Relaxed structures: P42/mnm IrO2(100) on F-43m AlP(110)

3 cells of IrO2(100) on 2 of AlP(110), with [01-1] along [001]; the film is strained by −0.1% and −0.2% in the plane and +0.3% along its normal. The learned potential PET-MAD placed the film on the substrate, for up to three pairs of terminations. DFT then relaxed up to 6 Å on each side of the interface, with the rest of the substrate held and the rest of the film rigid, and the same atoms of each slab alone.

The interface (20 Al, 18 Ir, 36 O and 20 P atoms), relaxed in r2SCAN+rVV10:
94
Lattice="0 5.4636 0 -7.7267 0 0 0 0 44.8" pbc="T T F"
P -3.868 1.223 6.54
P -0.005 1.223 6.54
Al -5.799 2.326 7.148
Al -1.936 2.326 7.148
Al -3.864 0.003 8.562
Al -0.001 0.003 8.562
P -5.797 4.099 8.657
P -1.934 4.099 8.657
P -3.863 1.342 10.555
P 0 1.342 10.555
Al -5.794 2.717 10.594
Al -1.93 2.717 10.594
Al -3.863 0 12.502
Al 0 0 12.502
P -5.795 4.098 12.502
P -1.932 4.098 12.502
P -3.863 1.366 14.434
P 0 1.366 14.434
Al -5.795 2.732 14.434
Al -1.932 2.732 14.434
Al -3.863 0 16.365
Al 0 0 16.365
P -5.795 4.098 16.365
P -1.932 4.098 16.365
P -3.863 1.366 18.297
P 0 1.366 18.297
Al -5.795 2.732 18.297
Al -1.932 2.732 18.297
P -1.904 4.1 20.197
Al -7.711 5.45 20.182
P -5.779 4.091 20.287
Al -3.831 5.459 20.256
P -0.037 1.315 22.104
Al -5.797 2.578 22.143
P -3.821 1.396 22.166
Al -1.956 2.794 22.151
Al -7.602 5.088 23.784
P -2.071 4.425 23.882
P -6.216 3.19 24.406
Al -3.277 0.9 24.451
O -1.957 1.909 25.143
O -4.826 3.827 25.096
O -6.925 0.415 25.174
Ir -7.7 2.029 25.93
Ir -5.148 0.191 25.959
Ir -2.693 3.629 25.952
O -5.93 1.785 26.828
O -0.887 3.581 26.754
O -3.42 5.295 26.83
O -0.887 0.805 27.412
O -3.477 2.583 27.491
O -6.062 4.401 27.459
Ir -0.134 4.617 28.239
Ir -2.693 0.946 28.257
Ir -5.274 2.795 28.296
O -4.487 1.147 29.115
O -7.088 2.982 29.1
O -1.917 4.798 29.098
O -7.073 0.237 29.655
O -1.924 2.062 29.659
O -4.502 3.883 29.692
Ir -5.284 0.042 30.512
Ir -0.135 1.861 30.504
Ir -2.703 3.687 30.507
O -6.075 1.653 31.363
O -0.924 3.475 31.363
O -3.499 5.296 31.363
O -0.924 0.744 31.899
O -3.5 2.566 31.899
O -6.075 4.387 31.899
Ir -2.71 0.954 32.753
Ir -5.286 2.776 32.753
Ir -0.135 4.597 32.753
O -4.495 1.162 33.619
O -7.071 2.983 33.619
O -1.919 4.804 33.619
O -7.071 0.251 34.147
O -1.92 2.073 34.147
O -4.496 3.894 34.147
Ir -5.282 0.051 35.014
Ir -0.131 1.872 35.014
Ir -2.707 3.693 35.014
O -6.062 1.679 35.863
O -0.911 3.501 35.863
O -3.487 5.322 35.863
O -0.914 0.769 36.408
O -3.49 2.59 36.408
O -6.066 4.411 36.408
Ir -2.733 0.929 37.262
Ir -5.309 2.751 37.262
Ir -0.157 4.572 37.262
O -4.329 1.404 38.269
O -6.904 3.226 38.269
O -1.753 5.047 38.269

The strained slab of P42/mnm IrO2(100) alone (18 Ir and 36 O atoms), relaxed in r2SCAN+rVV10:
54
Lattice="0 5.4636 0 -7.7267 0 0 0 0 26.88" pbc="T T F"
O -6.952 0.385 6.899
O -1.802 2.206 6.899
O -4.377 4.027 6.899
Ir -5.27 0.031 7.82
Ir -0.119 1.853 7.82
Ir -2.695 3.674 7.82
O -6.013 1.711 8.634
O -0.862 3.533 8.634
O -3.438 5.354 8.634
O -0.854 0.807 9.262
O -3.43 2.628 9.262
O -6.006 4.449 9.262
Ir -2.676 0.965 10.063
Ir -5.252 2.786 10.063
Ir -0.101 4.607 10.063
O -4.47 1.164 10.914
O -7.045 2.985 10.914
O -1.894 4.806 10.914
O -7.04 0.261 11.472
O -1.889 2.082 11.472
O -4.465 3.903 11.472
Ir -5.253 0.055 12.32
Ir -0.102 1.877 12.321
Ir -2.677 3.698 12.321
O -6.043 1.669 13.174
O -0.892 3.49 13.174
O -3.467 5.311 13.174
O -0.892 0.76 13.709
O -3.468 2.581 13.709
O -6.043 4.402 13.709
Ir -2.678 0.97 14.563
Ir -5.254 2.791 14.563
Ir -0.103 4.612 14.563
O -4.463 1.177 15.429
O -7.039 2.999 15.429
O -1.888 4.82 15.429
O -7.04 0.267 15.957
O -1.888 2.088 15.957
O -4.464 3.909 15.957
Ir -5.25 0.066 16.824
Ir -0.099 1.887 16.824
Ir -2.675 3.708 16.824
O -6.031 1.695 17.674
O -0.88 3.516 17.674
O -3.455 5.337 17.674
O -0.883 0.784 18.218
O -3.458 2.605 18.218
O -6.034 4.426 18.218
Ir -2.701 0.945 19.073
Ir -5.277 2.766 19.073
Ir -0.126 4.587 19.073
O -4.297 1.42 20.079
O -6.872 3.241 20.079
O -1.721 5.062 20.079
